Relaxed structures from a DFT study of the etch step (*O)2SiF2 + HF(g) + iPrOH(g) → (*O)SiF3 + *OH + CH3(CH(CH3)(OH))(g) (HF breaking the Si-O back bond, with iPrOH as the proton's relay; once the site has reacted with 1 HF) on amorphous SiO2 with 4.1 OH per nm²

They can include metastable forms, forms that only their symmetry keeps from distorting, and reference structures, such as a clean host or a free molecule. Many lattices were held, and may come from another functional. Learned potentials proposed many of the starting structures, and made any amorphous part.

A slab (3 C, 3 F, 21 H, 60 O and 29 Si atoms), relaxed in r2SCAN+rVV10 with the first 34 atoms held:
116
Lattice="12.0481 0 0 -0.1842 12.0409 0 0 0 25" pbc="T T F"
H 6.495 8.504 6
H 1.397 2.37 6.221
H 5.891 4.253 6.189
H 11.44 11.547 6.235
O 0.269 11.591 6.618
O 0.771 2.226 6.933
O 8.161 3.645 7.092
H 10.633 4.226 7.212
Si 6.606 3.958 7.436
Si 6.571 8.685 7.449
Si 0.771 0.764 7.654
O 7.192 10.182 7.744
H 2.94 4.14 7.884
Si 9.444 3.98 8.027
O 5.941 2.668 8.148
O 7.549 7.546 8.092
O 5.076 8.57 8.086
O 2.237 0.405 8.21
O 6.488 5.182 8.481
O 9.145 0.083 8.704
O 11.695 0.874 8.784
O 9.067 5.368 8.81
O 3.884 10.753 8.875
O 9.703 2.679 8.951
Si 7.654 6.183 8.968
Si 7.948 10.878 9.001
Si 3.326 0.06 9.347
Si 10.2 1.178 9.301
Si 4.285 9.267 9.312
O 8.806 9.659 9.647
O 2.968 8.441 9.835
O 6.863 11.426 10.101
O 5.329 9.28 10.562
O 2.308 11.819 10.685
Si 2.944 4.268 9.348
O 2.962 5.866 9.486
Si 5.344 2.522 9.649
O 4.481 1.151 9.66
O 4.315 3.709 10
O 1.717 3.566 10.181
O 7.341 6.468 10.522
Si 2.861 7.019 10.585
O 6.569 2.671 10.696
O 10.256 1.027 10.906
Si 9.276 9.525 11.195
O 1.444 6.789 11.336
O 10.828 9.884 11.385
O 4.165 7.027 11.564
Si 1.28 3.237 11.722
Si 7.155 11.549 11.707
O 11.722 3.042 11.788
O 8.999 8.048 11.757
O 9.052 3.139 11.896
Si 7.684 7.122 11.949
Si 4.985 8.401 11.912
Si 10.372 2.182 12.044
Si 7.522 2.566 12.005
O 8.39 10.569 12.066
Si 2.058 0.258 12.158
O 7.742 0.98 12.181
O 2.04 1.889 12.253
O 0.37 11.761 12.327
O 6.431 8.009 12.497
O 1.674 4.522 12.659
Si 11.642 10.393 12.682
O 5.971 11.156 12.746
Si 1.201 6.082 12.779
O 4.011 9.234 12.889
O 7.999 6.025 13.071
O 0.592 9.198 13.096
O 6.804 3.243 13.288
O 11.722 6.165 13.322
O 2.808 11.599 13.286
O 10.411 1.479 13.496
O 2.047 7.032 13.81
H 7.398 3.751 13.88
O 10.632 10.838 13.877
Si 3.437 10.271 13.993
H 3.784 4.157 14.26
Si 1.295 8.397 14.333
H 8.045 9.888 14.425
Si 6.136 11.046 14.374
Si 10.717 0.281 14.548
H 5.525 3.019 14.737
Si 8.25 6.257 14.672
Si 11.229 6.591 14.841
O 9.682 7.032 14.798
O 7.153 9.839 14.797
H 2.845 1.925 14.873
O 2.373 9.452 14.918
O 4.663 10.731 14.942
O 6.879 0.386 15.007
O 0.076 0.526 15.304
H 1.718 3.239 15.296
C 3.778 3.83 15.306
O 8.334 4.754 15.273
O 0.117 7.856 15.31
H 7.002 8.043 15.256
O 7.084 7.085 15.397
C 2.694 2.791 15.52
O 9.475 0.193 15.578
H 0.327 1.403 15.606
O 5.071 3.209 15.576
O 11.452 5.345 15.853
H 4.392 5.778 16.025
Si 8.042 0.692 16.08
H 7.774 4.576 16.073
H 10.657 4.835 16.05
H 2.642 5.48 16.075
C 3.624 5.026 16.22
F 8.082 2.242 16.311
H 5.939 3.894 16.53
H 2.7 2.456 16.562
F 6.574 4.37 17.126
H 3.702 4.714 17.266
F 7.719 -0.001 17.447

A slab (3 C, 3 F, 21 H, 60 O and 29 Si atoms), relaxed in r2SCAN+rVV10 with the first 34 atoms held:
116
Lattice="12.0481 0 0 -0.1842 12.0409 0 0 0 25" pbc="T T F"
H 6.495 8.504 6
H 1.397 2.37 6.221
H 5.891 4.253 6.189
H 11.44 11.547 6.235
O 0.269 11.591 6.618
O 0.771 2.226 6.933
O 8.161 3.645 7.092
H 10.633 4.226 7.212
Si 6.606 3.958 7.436
Si 6.571 8.685 7.449
Si 0.771 0.764 7.654
O 7.192 10.182 7.744
H 2.94 4.14 7.884
Si 9.444 3.98 8.027
O 5.941 2.668 8.148
O 7.549 7.546 8.092
O 5.076 8.57 8.086
O 2.237 0.405 8.21
O 6.488 5.182 8.481
O 9.145 0.083 8.704
O 11.695 0.874 8.784
O 9.067 5.368 8.81
O 3.884 10.753 8.875
O 9.703 2.679 8.951
Si 7.654 6.183 8.968
Si 7.948 10.878 9.001
Si 3.326 0.06 9.347
Si 10.2 1.178 9.301
Si 4.285 9.267 9.312
O 8.806 9.659 9.647
O 2.968 8.441 9.835
O 6.863 11.426 10.101
O 5.329 9.28 10.562
O 2.308 11.819 10.685
Si 2.962 4.27 9.354
O 2.997 5.868 9.499
Si 5.355 2.511 9.642
O 4.482 1.146 9.663
O 4.327 3.696 10.012
O 1.724 3.59 10.186
O 7.351 6.448 10.539
O 6.638 2.644 10.61
Si 2.866 7.023 10.593
O 10.247 1.007 10.898
Si 9.277 9.529 11.2
O 1.451 6.784 11.341
O 10.839 9.857 11.384
O 4.158 7.049 11.588
Si 1.273 3.253 11.718
Si 7.158 11.552 11.715
O 11.721 3.032 11.774
O 8.979 8.052 11.771
O 9.072 3.112 11.89
Si 4.984 8.422 11.922
Si 10.387 2.146 12.048
Si 7.53 2.575 11.965
Si 7.672 7.122 11.968
O 8.426 10.615 12.046
Si 2.037 0.278 12.141
O 7.673 0.996 12.231
O 2.045 1.907 12.244
O 0.356 11.777 12.311
O 6.423 8.016 12.509
O 1.661 4.529 12.676
Si 11.655 10.392 12.672
Si 1.201 6.096 12.793
O 5.988 11.112 12.756
O 4.021 9.268 12.902
O 0.663 9.225 13.048
O 7.934 6.02 13.133
O 6.771 3.355 13.164
H 6.999 4.3 13.197
O 11.727 6.199 13.339
O 2.786 11.641 13.287
O 10.468 1.401 13.46
O 2.058 7.046 13.82
O 10.677 10.786 13.895
Si 3.426 10.312 13.98
H 4.018 2.441 14.199
Si 1.317 8.431 14.313
Si 6.127 11.133 14.393
Si 10.514 0.197 14.558
Si 8.278 6.382 14.718
O 9.687 7.199 14.713
Si 11.213 6.689 14.834
H 1.694 3.196 14.85
H 3.743 4.833 14.893
O 2.386 9.486 14.921
O 7.13 9.974 14.931
O 4.615 10.859 14.936
O 6.7 0.539 14.975
H 8.015 10.335 15.129
C 3.74 2.737 15.215
H 7.05 8.198 15.219
O 9.084 0.032 15.27
H 1.963 1.505 15.288
H 8.276 4.121 15.338
O 0.123 7.939 15.289
H 5.326 4.197 15.356
O 7.107 7.239 15.394
F 8.865 2.409 15.497
C 2.277 2.531 15.491
C 4.254 4.114 15.538
O 11.733 0.493 15.595
O 8.524 5.028 15.554
H 4.468 0.873 15.758
Si 7.94 1.134 15.899
O 11.36 5.481 15.897
O 4.475 1.777 16.13
H 10.519 5.039 16.089
H 11.617 1.222 16.21
H 5.5 2.049 16.248
F 6.778 2.366 16.44
H 2.054 2.776 16.533
H 4.043 4.377 16.577
F 8.042 0.613 17.398

A slab (3 C, 3 F, 21 H, 60 O and 29 Si atoms), relaxed in r2SCAN+rVV10 with the first 34 atoms held:
116
Lattice="12.0481 0 0 -0.1842 12.0409 0 0 0 25" pbc="T T F"
H 6.495 8.504 6
H 1.397 2.37 6.221
H 5.891 4.253 6.189
H 11.44 11.547 6.235
O 0.269 11.591 6.618
O 0.771 2.226 6.933
O 8.161 3.645 7.092
H 10.633 4.226 7.212
Si 6.606 3.958 7.436
Si 6.571 8.685 7.449
Si 0.771 0.764 7.654
O 7.192 10.182 7.744
H 2.94 4.14 7.884
Si 9.444 3.98 8.027
O 5.941 2.668 8.148
O 7.549 7.546 8.092
O 5.076 8.57 8.086
O 2.237 0.405 8.21
O 6.488 5.182 8.481
O 9.145 0.083 8.704
O 11.695 0.874 8.784
O 9.067 5.368 8.81
O 3.884 10.753 8.875
O 9.703 2.679 8.951
Si 7.654 6.183 8.968
Si 7.948 10.878 9.001
Si 3.326 0.06 9.347
Si 10.2 1.178 9.301
Si 4.285 9.267 9.312
O 8.806 9.659 9.647
O 2.968 8.441 9.835
O 6.863 11.426 10.101
O 5.329 9.28 10.562
O 2.308 11.819 10.685
Si 2.944 4.264 9.354
O 2.985 5.862 9.503
Si 5.351 2.514 9.646
O 4.484 1.144 9.662
O 4.307 3.689 10.009
O 1.7 3.584 10.187
O 7.358 6.481 10.526
O 6.606 2.661 10.648
Si 2.872 7.022 10.592
O 10.251 1.019 10.901
Si 9.3 9.545 11.188
O 1.454 6.786 11.343
O 10.861 9.89 11.358
O 4.165 7.048 11.586
Si 1.265 3.239 11.725
Si 7.169 11.543 11.713
O 11.715 3.011 11.831
O 9.023 8.069 11.759
O 9.05 3.114 11.944
Si 7.71 7.146 11.948
Si 5.003 8.414 11.922
Si 7.503 2.569 12
O 8.438 10.608 12.046
Si 2.052 0.276 12.145
Si 10.359 2.138 12.074
O 7.71 0.981 12.19
O 2.059 1.904 12.245
O 0.369 11.785 12.337
O 6.448 8.018 12.503
O 1.67 4.518 12.673
Si 11.664 10.395 12.664
Si 1.203 6.081 12.782
O 6.007 11.11 12.77
O 4.047 9.251 12.92
O 0.652 9.213 13.046
O 8.044 6.059 13.076
O 6.687 3.256 13.199
O 11.718 6.163 13.32
O 2.802 11.626 13.283
O 10.409 1.379 13.491
O 2.042 7.032 13.824
H 7.204 3.72 13.888
O 10.678 10.77 13.885
Si 3.438 10.3 13.985
H 4.058 2.418 14.188
Si 1.301 8.418 14.312
Si 6.152 11.111 14.406
Si 10.509 0.165 14.575
Si 8.24 6.207 14.683
H 1.716 3.1 14.837
H 3.722 4.785 14.926
Si 11.307 6.552 14.871
O 2.379 9.473 14.913
O 7.124 9.919 14.938
O 4.624 10.864 14.941
O 6.765 0.502 15.006
O 9.725 6.803 14.967
O 8.083 4.651 15.131
H 8.01 10.275 15.146
C 3.765 2.688 15.207
H 2.014 1.412 15.261
O 0.095 7.906 15.276
H 7.099 8.07 15.268
O 8.928 11.981 15.337
H 5.314 4.185 15.385
O 7.135 7.108 15.419
C 2.307 2.441 15.475
O 11.743 0.486 15.59
C 4.244 4.067 15.563
H 4.521 0.818 15.724
H 11.246 4.574 15.898
O 11.783 5.371 15.882
Si 7.983 1.021 16.022
F 9.069 2.236 15.971
H 8.043 4.316 16.03
O 4.518 1.719 16.108
H 5.525 1.991 16.235
H 11.532 1.027 16.355
F 6.845 2.299 16.49
H 2.073 2.67 16.518
H 4.014 4.304 16.605
F 7.897 0.357 17.465

A slab (3 C, 3 F, 21 H, 60 O and 29 Si atoms), relaxed in r2SCAN+rVV10 with the first 34 atoms held:
116
Lattice="12.0481 0 0 -0.1842 12.0409 0 0 0 25" pbc="T T F"
H 6.495 8.504 6
H 1.397 2.37 6.221
H 5.891 4.253 6.189
H 11.44 11.547 6.235
O 0.269 11.591 6.618
O 0.771 2.226 6.933
O 8.161 3.645 7.092
H 10.633 4.226 7.212
Si 6.606 3.958 7.436
Si 6.571 8.685 7.449
Si 0.771 0.764 7.654
O 7.192 10.182 7.744
H 2.94 4.14 7.884
Si 9.444 3.98 8.027
O 5.941 2.668 8.148
O 7.549 7.546 8.092
O 5.076 8.57 8.086
O 2.237 0.405 8.21
O 6.488 5.182 8.481
O 9.145 0.083 8.704
O 11.695 0.874 8.784
O 9.067 5.368 8.81
O 3.884 10.753 8.875
O 9.703 2.679 8.951
Si 7.654 6.183 8.968
Si 7.948 10.878 9.001
Si 3.326 0.06 9.347
Si 10.2 1.178 9.301
Si 4.285 9.267 9.312
O 8.806 9.659 9.647
O 2.968 8.441 9.835
O 6.863 11.426 10.101
O 5.329 9.28 10.562
O 2.308 11.819 10.685
Si 2.962 4.267 9.346
O 2.974 5.865 9.484
Si 5.353 2.514 9.647
O 4.479 1.15 9.663
O 4.329 3.706 10.005
O 1.731 3.568 10.171
O 7.346 6.477 10.525
Si 2.864 7.017 10.581
O 6.606 2.639 10.653
O 10.264 1.03 10.904
Si 9.273 9.533 11.196
O 1.444 6.789 11.33
O 10.82 9.918 11.383
O 4.166 7.024 11.564
Si 1.287 3.244 11.707
Si 7.154 11.549 11.717
O 11.727 3.067 11.755
O 9.01 8.053 11.762
O 9.057 3.137 11.909
Si 4.985 8.397 11.91
Si 10.388 2.194 12.032
Si 7.523 2.558 11.989
Si 7.691 7.132 11.951
O 8.379 10.561 12.066
Si 2.064 0.269 12.154
O 7.765 0.974 12.182
O 2.046 1.898 12.245
O 0.379 11.778 12.355
O 6.429 8.004 12.509
O 1.688 4.523 12.652
Si 11.625 10.422 12.688
Si 1.2 6.077 12.769
O 5.978 11.179 12.785
O 3.995 9.234 12.87
O 8.023 6.034 13.071
O 0.558 9.206 13.089
O 6.721 3.231 13.205
O 11.716 6.139 13.318
O 2.817 11.611 13.284
O 10.506 1.499 13.478
O 2.024 7.04 13.807
H 7.26 3.654 13.899
O 10.624 10.867 13.884
Si 3.418 10.263 13.976
H 3.962 2.528 14.06
Si 1.265 8.405 14.319
Si 6.099 11.077 14.42
Si 10.511 0.286 14.551
Si 8.272 6.155 14.67
H 3.705 4.916 14.776
H 8.087 10.165 14.776
H 1.713 3.244 14.949
Si 11.295 6.533 14.865
O 9.719 6.849 14.913
O 2.341 9.461 14.901
O 7.154 9.937 14.89
O 4.631 10.686 14.948
O 6.635 0.487 15.129
C 3.809 2.796 15.11
H 5.339 4.321 15.082
O 8.272 4.587 15.121
O 9.019 0.165 15.169
H 5.818 1.091 15.342
H 2.055 1.548 15.345
O 0.089 7.869 15.302
H 7.055 7.924 15.347
C 4.292 4.205 15.363
C 2.369 2.578 15.516
O 7.131 6.964 15.464
O 11.621 0.591 15.686
O 4.642 1.836 15.834
H 11.252 4.514 15.833
O 11.723 5.35 15.887
H 8.035 4.296 16.007
Si 8.123 0.841 16.356
F 7.5 2.325 16.361
H 4.169 4.472 16.419
H 11.256 0.824 16.548
H 2.234 2.809 16.579
H 4.769 2.156 16.736
F 9.394 1.278 17.295
F 7.249 11.903 17.392

A slab (3 C, 3 F, 21 H, 60 O and 29 Si atoms), relaxed in r2SCAN+rVV10 with the first 34 atoms held:
116
Lattice="12.0481 0 0 -0.1842 12.0409 0 0 0 25" pbc="T T F"
H 6.495 8.504 6
H 1.397 2.37 6.221
H 5.891 4.253 6.189
H 11.44 11.547 6.235
O 0.269 11.591 6.618
O 0.771 2.226 6.933
O 8.161 3.645 7.092
H 10.633 4.226 7.212
Si 6.606 3.958 7.436
Si 6.571 8.685 7.449
Si 0.771 0.764 7.654
O 7.192 10.182 7.744
H 2.94 4.14 7.884
Si 9.444 3.98 8.027
O 5.941 2.668 8.148
O 7.549 7.546 8.092
O 5.076 8.57 8.086
O 2.237 0.405 8.21
O 6.488 5.182 8.481
O 9.145 0.083 8.704
O 11.695 0.874 8.784
O 9.067 5.368 8.81
O 3.884 10.753 8.875
O 9.703 2.679 8.951
Si 7.654 6.183 8.968
Si 7.948 10.878 9.001
Si 3.326 0.06 9.347
Si 10.2 1.178 9.301
Si 4.285 9.267 9.312
O 8.806 9.659 9.647
O 2.968 8.441 9.835
O 6.863 11.426 10.101
O 5.329 9.28 10.562
O 2.308 11.819 10.685
Si 2.961 4.267 9.346
O 2.976 5.866 9.484
Si 5.353 2.514 9.647
O 4.479 1.15 9.661
O 4.329 3.706 10.004
O 1.73 3.569 10.172
O 7.348 6.477 10.525
Si 2.865 7.017 10.581
O 6.606 2.639 10.653
O 10.265 1.03 10.904
Si 9.274 9.534 11.196
O 1.445 6.787 11.33
O 10.82 9.921 11.385
O 4.167 7.024 11.563
Si 1.288 3.243 11.708
Si 7.153 11.55 11.717
O 11.728 3.066 11.757
O 9.011 8.054 11.761
O 9.056 3.137 11.909
Si 4.986 8.397 11.91
Si 10.386 2.193 12.033
Si 7.522 2.559 11.991
Si 7.693 7.132 11.951
O 8.379 10.562 12.066
Si 2.065 0.269 12.155
O 7.764 0.975 12.183
O 2.048 1.898 12.245
O 0.38 11.78 12.356
O 6.43 8.005 12.508
O 1.692 4.522 12.652
Si 11.626 10.424 12.689
Si 1.202 6.075 12.769
O 5.977 11.177 12.784
O 3.997 9.232 12.871
O 8.026 6.035 13.071
O 0.56 9.207 13.088
O 6.716 3.232 13.204
O 11.72 6.134 13.32
O 2.817 11.611 13.284
O 10.501 1.497 13.479
O 2.026 7.04 13.805
H 7.252 3.653 13.903
O 10.629 10.869 13.889
Si 3.42 10.263 13.976
H 3.953 2.598 14.063
Si 1.267 8.405 14.317
Si 6.099 11.078 14.418
Si 10.514 0.287 14.555
Si 8.273 6.155 14.671
H 3.707 4.969 14.847
H 8.089 10.172 14.776
Si 11.3 6.531 14.868
O 9.724 6.84 14.917
O 2.343 9.46 14.9
O 7.157 9.941 14.888
O 4.633 10.687 14.949
H 1.714 3.295 14.992
O 6.642 0.489 15.123
C 3.811 2.838 15.12
H 5.344 4.361 15.115
O 8.263 4.588 15.122
O 9.025 0.156 15.181
H 5.833 1.102 15.323
H 2.056 1.588 15.335
O 0.092 7.869 15.301
H 7.062 7.932 15.343
C 4.3 4.24 15.405
C 2.373 2.613 15.533
O 7.136 6.972 15.461
O 11.624 0.608 15.686
O 4.648 1.858 15.81
H 11.276 4.513 15.844
O 11.736 5.355 15.895
H 8.032 4.296 16.009
Si 8.125 0.825 16.368
F 7.52 2.314 16.371
H 4.194 4.477 16.47
H 11.257 0.829 16.551
H 2.249 2.813 16.604
H 4.745 2.13 16.731
F 9.388 1.233 17.329
F 7.224 11.885 17.386

A slab (3 C, 3 F, 21 H, 60 O and 29 Si atoms), relaxed in r2SCAN+rVV10 with the first 34 atoms held:
116
Lattice="12.0481 0 0 -0.1842 12.0409 0 0 0 25" pbc="T T F"
H 6.495 8.504 6
H 1.397 2.37 6.221
H 5.891 4.253 6.189
H 11.44 11.547 6.235
O 0.269 11.591 6.618
O 0.771 2.226 6.933
O 8.161 3.645 7.092
H 10.633 4.226 7.212
Si 6.606 3.958 7.436
Si 6.571 8.685 7.449
Si 0.771 0.764 7.654
O 7.192 10.182 7.744
H 2.94 4.14 7.884
Si 9.444 3.98 8.027
O 5.941 2.668 8.148
O 7.549 7.546 8.092
O 5.076 8.57 8.086
O 2.237 0.405 8.21
O 6.488 5.182 8.481
O 9.145 0.083 8.704
O 11.695 0.874 8.784
O 9.067 5.368 8.81
O 3.884 10.753 8.875
O 9.703 2.679 8.951
Si 7.654 6.183 8.968
Si 7.948 10.878 9.001
Si 3.326 0.06 9.347
Si 10.2 1.178 9.301
Si 4.285 9.267 9.312
O 8.806 9.659 9.647
O 2.968 8.441 9.835
O 6.863 11.426 10.101
O 5.329 9.28 10.562
O 2.308 11.819 10.685
Si 2.951 4.266 9.352
O 2.977 5.865 9.489
Si 5.351 2.515 9.645
O 4.48 1.148 9.661
O 4.317 3.698 10.006
O 1.716 3.58 10.191
O 7.363 6.477 10.528
O 6.612 2.656 10.635
Si 2.872 7.019 10.585
O 10.268 1.031 10.905
Si 9.279 9.545 11.194
O 1.455 6.783 11.34
O 10.835 9.912 11.368
O 4.173 7.032 11.568
Si 1.289 3.242 11.731
Si 7.154 11.555 11.716
O 11.732 3.035 11.817
O 9.018 8.068 11.767
O 9.057 3.14 11.914
Si 4.999 8.403 11.916
Si 10.371 2.18 12.048
Si 7.515 2.574 11.981
Si 7.708 7.135 11.954
O 8.41 10.597 12.058
Si 2.073 0.276 12.154
O 7.746 0.99 12.168
O 2.068 1.903 12.255
O 0.377 11.795 12.335
O 6.442 8.003 12.507
O 1.688 4.521 12.678
Si 11.663 10.411 12.654
Si 1.21 6.078 12.78
O 5.982 11.151 12.765
O 4.017 9.227 12.895
O 0.629 9.217 13.038
O 8.055 6.046 13.079
O 6.69 3.282 13.156
O 11.726 6.148 13.328
O 2.818 11.609 13.279
O 10.408 1.461 13.497
O 2.036 7.046 13.816
H 7.182 3.658 13.909
O 10.687 10.832 13.893
Si 3.454 10.283 13.982
H 4.383 2.992 14.078
Si 1.295 8.427 14.299
Si 6.133 11.16 14.415
Si 10.741 0.282 14.539
Si 8.261 6.179 14.683
H 3.244 5.069 14.938
Si 11.321 6.557 14.875
O 2.36 9.485 14.905
O 7.175 9.992 14.89
H 8.104 10.253 14.904
O 4.653 10.754 14.948
O 6.812 0.521 15.015
H 5.007 5.177 15.042
O 9.737 6.801 14.957
H 2.122 2.711 15.12
C 4.228 3.165 15.146
H 6.221 1.303 15.172
O 8.156 4.624 15.176
O 0.045 0.761 15.303
O 0.084 7.931 15.266
H 7.095 8.025 15.277
C 4.129 4.649 15.419
O 7.148 7.066 15.432
H 3.154 1.315 15.455
O 9.512 0.109 15.594
C 3.027 2.385 15.637
O 5.447 2.645 15.754
H 11.424 4.552 15.876
O 11.828 5.423 15.918
H 0.363 0.245 16.048
H 7.812 4.398 16.044
H 4.044 4.839 16.496
H 2.874 2.548 16.711
H 5.297 2.581 16.705
F 8.257 2.158 16.761
Si 8.871 0.717 16.921
F 7.638 11.795 17.567
F 10.027 0.891 17.981

A slab (3 C, 3 F, 21 H, 60 O and 29 Si atoms), relaxed in r2SCAN+rVV10 with the first 34 atoms held:
116
Lattice="12.0481 0 0 -0.1842 12.0409 0 0 0 25" pbc="T T F"
H 6.495 8.504 6
H 1.397 2.37 6.221
H 5.891 4.253 6.189
H 11.44 11.547 6.235
O 0.269 11.591 6.618
O 0.771 2.226 6.933
O 8.161 3.645 7.092
H 10.633 4.226 7.212
Si 6.606 3.958 7.436
Si 6.571 8.685 7.449
Si 0.771 0.764 7.654
O 7.192 10.182 7.744
H 2.94 4.14 7.884
Si 9.444 3.98 8.027
O 5.941 2.668 8.148
O 7.549 7.546 8.092
O 5.076 8.57 8.086
O 2.237 0.405 8.21
O 6.488 5.182 8.481
O 9.145 0.083 8.704
O 11.695 0.874 8.784
O 9.067 5.368 8.81
O 3.884 10.753 8.875
O 9.703 2.679 8.951
Si 7.654 6.183 8.968
Si 7.948 10.878 9.001
Si 3.326 0.06 9.347
Si 10.2 1.178 9.301
Si 4.285 9.267 9.312
O 8.806 9.659 9.647
O 2.968 8.441 9.835
O 6.863 11.426 10.101
O 5.329 9.28 10.562
O 2.308 11.819 10.685
Si 2.949 4.27 9.352
O 2.981 5.869 9.486
Si 5.344 2.516 9.636
O 4.482 1.148 9.661
O 4.316 3.7 10.009
O 1.715 3.589 10.191
O 7.358 6.458 10.537
O 6.625 2.663 10.603
Si 2.865 7.02 10.585
O 10.249 1.022 10.904
Si 9.289 9.547 11.197
O 1.453 6.785 11.34
O 10.852 9.865 11.383
O 4.166 7.034 11.569
Si 1.282 3.253 11.731
Si 7.158 11.541 11.72
O 11.725 3.041 11.795
O 8.977 8.077 11.779
Si 7.517 2.571 11.947
O 9.054 3.118 11.875
Si 4.979 8.413 11.916
Si 10.38 2.172 12.044
Si 7.679 7.136 11.962
O 8.469 10.659 12.028
Si 2.056 0.28 12.15
O 7.621 0.998 12.228
O 2.056 1.909 12.248
O 0.363 11.794 12.311
O 6.413 7.994 12.517
O 1.679 4.532 12.677
Si 11.656 10.412 12.673
Si 1.221 6.097 12.794
O 6.034 11.029 12.772
O 3.998 9.242 12.889
O 6.767 3.381 13.143
O 7.978 6.024 13.107
O 0.647 9.238 13.061
H 7.143 4.271 13.262
O 11.748 6.194 13.347
O 2.809 11.622 13.271
O 10.403 1.461 13.487
O 2.07 7.066 13.809
O 10.677 10.845 13.893
Si 3.451 10.307 13.981
H 3.779 3.358 14.088
Si 1.328 8.444 14.31
Si 6.187 10.948 14.413
Si 10.728 0.29 14.556
H 5.81 3.106 14.647
Si 8.367 6.263 14.691
O 9.721 7.142 14.73
Si 11.264 6.678 14.852
O 2.386 9.502 14.922
O 7.191 9.819 14.936
O 4.661 10.772 14.933
O 6.95 0.313 14.979
H 6.989 8.88 15.091
C 3.871 3.32 15.18
O 0.074 0.724 15.267
H 3.663 1.181 15.313
O 8.666 4.804 15.329
H 3.797 5.48 15.348
O 0.146 7.946 15.3
H 2.139 2.08 15.443
O 7.165 7.066 15.431
O 5.303 3.223 15.476
O 9.537 0.224 15.643
H 2.255 4.657 15.634
C 3.197 2.081 15.718
C 3.334 4.595 15.791
O 11.466 5.492 15.929
H 0.367 0.226 16.035
H 8.035 4.488 15.998
H 10.723 4.877 15.994
H 6.656 6.506 16.049
Si 8.067 0.678 16.073
H 5.861 4.171 16.24
F 8.034 2.242 16.275
H 3.278 2.053 16.809
F 6.376 4.889 16.786
H 3.516 4.604 16.87
F 7.728 0.033 17.464

A slab (3 C, 3 F, 21 H, 60 O and 29 Si atoms), relaxed in r2SCAN+rVV10 with the first 34 atoms held:
116
Lattice="12.0481 0 0 -0.1842 12.0409 0 0 0 25" pbc="T T F"
H 6.495 8.504 6
H 1.397 2.37 6.221
H 5.891 4.253 6.189
H 11.44 11.547 6.235
O 0.269 11.591 6.618
O 0.771 2.226 6.933
O 8.161 3.645 7.092
H 10.633 4.226 7.212
Si 6.606 3.958 7.436
Si 6.571 8.685 7.449
Si 0.771 0.764 7.654
O 7.192 10.182 7.744
H 2.94 4.14 7.884
Si 9.444 3.98 8.027
O 5.941 2.668 8.148
O 7.549 7.546 8.092
O 5.076 8.57 8.086
O 2.237 0.405 8.21
O 6.488 5.182 8.481
O 9.145 0.083 8.704
O 11.695 0.874 8.784
O 9.067 5.368 8.81
O 3.884 10.753 8.875
O 9.703 2.679 8.951
Si 7.654 6.183 8.968
Si 7.948 10.878 9.001
Si 3.326 0.06 9.347
Si 10.2 1.178 9.301
Si 4.285 9.267 9.312
O 8.806 9.659 9.647
O 2.968 8.441 9.835
O 6.863 11.426 10.101
O 5.329 9.28 10.562
O 2.308 11.819 10.685
Si 2.943 4.26 9.351
O 2.952 5.858 9.498
Si 5.345 2.519 9.645
O 4.48 1.149 9.658
O 4.316 3.706 10.002
O 1.717 3.547 10.178
O 7.349 6.477 10.522
Si 2.86 7.02 10.587
O 6.59 2.655 10.658
O 10.261 1.03 10.903
Si 9.276 9.538 11.2
O 1.443 6.798 11.347
O 10.816 9.924 11.425
O 4.166 7.03 11.564
Si 1.289 3.223 11.723
Si 7.154 11.56 11.708
O 11.731 3.031 11.804
O 9.009 8.059 11.765
O 9.046 3.149 11.878
Si 7.695 7.128 11.949
Si 4.99 8.4 11.915
Si 10.361 2.188 12.041
Si 7.514 2.574 11.988
O 8.377 10.566 12.077
Si 2.081 0.258 12.164
O 7.748 0.985 12.175
O 2.066 1.888 12.264
O 0.394 11.77 12.368
O 6.438 8.006 12.501
O 1.704 4.514 12.645
Si 11.641 10.418 12.724
Si 1.216 6.064 12.777
O 5.976 11.169 12.761
O 4.029 9.226 12.909
O 8.026 6.031 13.064
O 0.57 9.192 13.114
O 6.721 3.233 13.219
O 2.846 11.584 13.266
O 11.744 6.101 13.356
O 10.352 1.477 13.48
O 2.047 7.017 13.819
H 7.26 3.663 13.91
Si 3.439 10.264 14.009
O 10.679 10.886 13.951
H 3.983 3.176 14.231
Si 1.29 8.384 14.335
H 8.032 9.877 14.332
Si 6.138 11.037 14.383
Si 10.718 0.353 14.587
Si 8.292 6.159 14.662
O 7.188 9.862 14.805
Si 11.28 6.521 14.883
O 9.72 6.902 14.897
O 2.373 9.43 14.916
O 4.671 10.713 14.959
O 6.808 0.396 15.071
O 8.293 4.592 15.092
H 1.722 2.848 15.201
C 3.871 3.154 15.323
O 0.119 7.837 15.319
H 7.069 7.92 15.347
O 11.993 0.883 15.384
H 4.973 1.485 15.443
H 2.262 4.532 15.431
O 7.135 6.958 15.446
O 9.432 0.24 15.574
H 0.776 0.437 15.638
H 4.785 5.089 15.568
C 2.447 3.489 15.71
O 4.114 1.788 15.77
H 5.897 3.737 15.783
H 3.064 0.792 15.89
O 11.448 5.29 15.919
F 2.369 0.092 16.006
C 4.877 4.077 15.972
H 8.521 4.294 15.976
H 0.211 4.777 15.954
Si 8.009 0.672 16.124
F 7.969 2.215 16.456
H 2.318 3.385 16.792
H 4.719 4.113 17.054
F 7.528 11.957 17.466
